Relaxed structures: P42/mnm ZnF2(101) on Pmn21 Te2SO7(010)

3 cells of ZnF2(101) on 2 of Te2SO7(010), with [010] along [001]; the film is strained by +4.4% and −1.8% in the plane and −1.3% along its normal. The learned potential PET-MAD placed the film on the substrate, for up to three pairs of terminations. DFT then relaxed up to 6 Å on each side of the interface, with the rest of the substrate held and the rest of the film rigid, and the same atoms of each slab alone.

The strained slab of P42/mnm ZnF2(101) alone (84 F and 42 Zn atoms), relaxed in r2SCAN+rVV10:
126
Lattice="4.5979 0 0 0 17.6484 0 0 0 30.24" pbc="T T F"
F 4.589 1.747 6.681
F 0.255 4.689 6.68
F 4.589 7.63 6.682
F 0.255 10.572 6.681
F 4.59 13.513 6.681
F 0.256 16.455 6.68
Zn 3.762 0.18 7.477
Zn 1.082 3.122 7.477
Zn 3.762 6.063 7.478
Zn 1.082 9.005 7.478
Zn 3.762 11.946 7.478
Zn 1.083 14.887 7.478
F 2.237 1.276 8.15
F 2.608 4.216 8.149
F 2.237 7.159 8.15
F 2.608 10.101 8.15
F 2.236 13.041 8.149
F 2.608 15.983 8.15
F 0.316 2.817 9.283
F 4.529 5.758 9.285
F 0.317 8.701 9.285
F 4.529 11.642 9.284
F 0.317 14.584 9.284
F 4.528 17.525 9.284
Zn 1.319 1.17 9.978
Zn 3.526 4.111 9.978
Zn 1.319 7.053 9.978
Zn 3.526 9.994 9.978
Zn 1.319 12.935 9.978
Zn 3.526 15.877 9.978
F 2.627 2.461 10.77
F 2.218 5.403 10.769
F 2.628 8.345 10.77
F 2.219 11.286 10.77
F 2.627 14.227 10.77
F 2.219 17.169 10.77
F 0.339 1.081 11.771
F 4.506 4.022 11.771
F 0.339 6.964 11.771
F 4.506 9.905 11.771
F 0.339 12.847 11.771
F 4.506 15.788 11.771
Zn 3.573 2.35 12.552
Zn 1.274 5.292 12.552
Zn 3.573 8.233 12.552
Zn 1.274 11.175 12.552
Zn 3.573 14.116 12.552
Zn 1.274 17.058 12.552
F 2.638 0.679 13.334
F 2.209 3.623 13.334
F 2.638 6.562 13.334
F 2.209 9.505 13.334
F 2.638 12.445 13.334
F 2.209 15.388 13.334
F 4.506 2.204 14.34
F 0.339 5.146 14.34
F 4.506 8.087 14.34
F 0.339 11.029 14.34
F 4.506 13.97 14.34
F 0.339 16.911 14.34
Zn 3.573 0.532 15.121
Zn 1.274 3.474 15.121
Zn 3.573 6.415 15.121
Zn 1.274 9.357 15.121
Zn 3.573 12.298 15.121
Zn 1.274 15.24 15.121
F 2.209 1.804 15.903
F 2.638 4.744 15.904
F 2.209 7.687 15.903
F 2.638 10.627 15.904
F 2.209 13.57 15.903
F 2.638 16.51 15.904
F 4.506 0.386 16.909
F 0.339 3.328 16.909
F 4.506 6.269 16.909
F 0.339 9.21 16.909
F 4.506 12.152 16.909
F 0.339 15.093 16.909
Zn 1.274 1.656 17.69
Zn 3.573 4.597 17.69
Zn 1.274 7.539 17.69
Zn 3.573 10.479 17.69
Zn 1.274 13.422 17.69
Zn 3.573 16.362 17.69
F 2.638 2.926 18.473
F 2.209 5.869 18.472
F 2.638 8.809 18.473
F 2.209 11.752 18.472
F 2.638 14.691 18.473
F 2.209 17.634 18.472
F 0.329 1.54 19.471
F 4.517 4.486 19.474
F 0.329 7.423 19.471
F 4.517 10.369 19.474
F 0.329 13.306 19.471
F 4.517 16.252 19.474
Zn 3.618 2.837 20.268
Zn 1.233 5.78 20.267
Zn 3.618 8.72 20.268
Zn 1.233 11.663 20.267
Zn 3.618 14.603 20.268
Zn 1.233 17.546 20.267
F 2.625 1.187 20.96
F 2.226 4.129 20.956
F 2.625 7.07 20.96
F 2.226 10.011 20.956
F 2.625 12.953 20.96
F 2.226 15.894 20.956
F 4.543 2.715 22.094
F 0.312 5.66 22.093
F 4.543 8.598 22.094
F 0.312 11.543 22.093
F 4.543 14.481 22.094
F 0.312 17.426 22.093
Zn 3.402 0.931 22.774
Zn 1.451 3.873 22.772
Zn 3.402 6.814 22.774
Zn 1.451 9.756 22.772
Zn 3.402 12.697 22.774
Zn 1.451 15.639 22.772
F 2.281 2.299 23.558
F 2.57 5.239 23.562
F 2.281 8.181 23.558
F 2.57 11.122 23.562
F 2.281 14.064 23.558
F 2.57 17.005 23.562
